Relaxed surfaces of SiInLi (F-43m)

Miller indices refer to the conventional cell with roughly a = 6.2 Å. A slab's termination, or an adsorbate's site, needn't be the most stable one. Unless it was free, the lattice is the bulk crystal's, which may come from another functional.

A (111) slab (4 In, 4 Li and 4 Si atoms), relaxed in r2SCAN+rVV10 with the first 6 atoms held:
12
Lattice="4.3928 0 0 -2.1964 3.8043 0 0 0 26.8935" pbc="T T F"
In 0 2.536 10.757
Si 2.196 1.268 11.653
Li 0 0 12.55
In 2.196 1.268 14.343
Si 0 0 15.24
Li 0 2.536 16.137
In 0 0 7.311
Si 0 2.536 7.936
Li 2.196 1.268 9.018
In 0 0 17.97
Si 0 2.536 18.88
Li 2.196 1.268 19.801

A (110) slab (7 In, 7 Li and 7 Si atoms), relaxed in r2SCAN+rVV10:
21
Lattice="4.3928 0 0 0 6.2124 0 0 0 27.5185" pbc="T T F"
Li 0 3.036 6.898
Si 2.196 4.594 7.005
In 0 5.889 7.563
Si 0 1.64 9.332
In 2.196 3.199 9.317
Li 2.196 0.067 9.391
In 0 0.042 11.561
Li 0 3.153 11.551
Si 2.196 4.703 11.562
Li 2.196 0.043 13.759
Si 0 1.611 13.759
In 2.196 3.168 13.759
In 0 0.042 15.958
Li 0 3.153 15.968
Si 2.196 4.703 15.957
Li 2.196 0.067 18.127
Si 0 1.64 18.186
In 2.196 3.199 18.202
In 0 5.889 19.956
Si 2.196 4.594 20.514
Li 0 3.036 20.62

A (331) slab (10 In, 10 Li and 10 Si atoms), relaxed in r2SCAN+rVV10 with the first 12 atoms held:
30
Lattice="4.3928 0 0 2.1964 9.5739 0 0 0 27.8796" pbc="T T F"
In 4.393 1.008 11.446
Si 4.393 9.07 11.802
Li 2.196 7.558 12.158
In 2.196 4.535 12.871
Si 4.393 3.023 13.227
Li 2.196 1.512 13.583
In 4.393 8.062 14.296
Si 2.196 6.551 14.652
Li 4.393 5.039 15.009
In 4.393 2.016 15.721
Si 2.196 0.504 16.078
Li 2.196 8.566 16.434
Si 4.393 7.914 7.363
Li 2.196 6.366 7.56
In 2.196 9.307 7.589
In 2.196 3.44 8.824
Si 4.393 2.044 8.873
Li 2.196 0.464 9.315
In 4.393 7.104 9.941
Si 2.196 5.587 10.307
Li 4.393 4.092 10.808
In 2.196 5.585 17.214
Si 4.393 4.054 17.519
Li 2.196 2.504 17.855
In 4.393 9.052 18.58
Si 2.196 7.54 18.982
Li 4.393 6.132 19.418
In 4.393 2.51 19.698
Si 2.196 1.384 20.521
Li 2.196 9.355 20.92

A (211) slab (20 In, 20 Li and 20 Si atoms), relaxed in r2SCAN+rVV10 with the first 24 atoms held:
60
Lattice="8.7856 0 0 0 10.7602 0 0 0 25.7529" pbc="T T F"
Li 0 1.793 10.974
Li 4.393 1.793 10.974
In 0 7.173 10.974
In 4.393 7.173 10.974
Si 0 9.863 10.974
Si 4.393 9.863 10.974
In 2.196 3.587 12.242
In 6.589 3.587 12.242
Si 2.196 6.277 12.242
Si 6.589 6.277 12.242
Li 2.196 8.967 12.242
Li 6.589 8.967 12.242
In 0 0 13.51
In 4.393 0 13.51
Si 0 2.69 13.51
Si 4.393 2.69 13.51
Li 0 5.38 13.51
Li 4.393 5.38 13.51
Li 2.196 1.793 14.779
Li 6.589 1.793 14.779
In 2.196 7.173 14.779
In 6.589 7.173 14.779
Si 2.196 9.863 14.779
Si 6.589 9.863 14.779
Si 1.266 10.016 6.977
Si 7.519 10.016 6.972
Li 2.453 1.589 7.053
Li 6.329 1.585 7.052
In 2.11 7.555 7.491
In 6.674 7.557 7.491
In 4.393 3.569 8.046
Si 4.392 6.395 8.269
Li 4.392 9.209 8.306
Si 8.784 6.212 8.377
In 8.785 3.661 8.819
Li 8.783 8.804 8.794
Si 2.266 2.672 9.614
Si 6.517 2.67 9.614
In 2.129 10.69 9.606
In 6.657 10.688 9.602
Li 2.331 5.361 9.679
Li 6.451 5.358 9.679
Li 4.446 9.114 16.04
Li 8.735 9.112 16.031
In 0.009 3.516 16.096
In 4.391 3.523 16.104
Si 4.396 6.268 16.084
Si 8.784 6.26 16.081
Si 2.204 2.638 17.374
Si 6.591 2.673 17.375
Li 2.196 5.215 17.419
Li 6.593 5.307 17.391
In 2.207 10.725 17.367
In 6.596 10.743 17.359
In 0.734 7.605 18.306
In 3.649 7.604 18.314
Si 4.436 9.974 18.73
Si 8.757 9.982 18.729
Li 0.011 1.846 18.761
Li 4.394 1.84 18.765
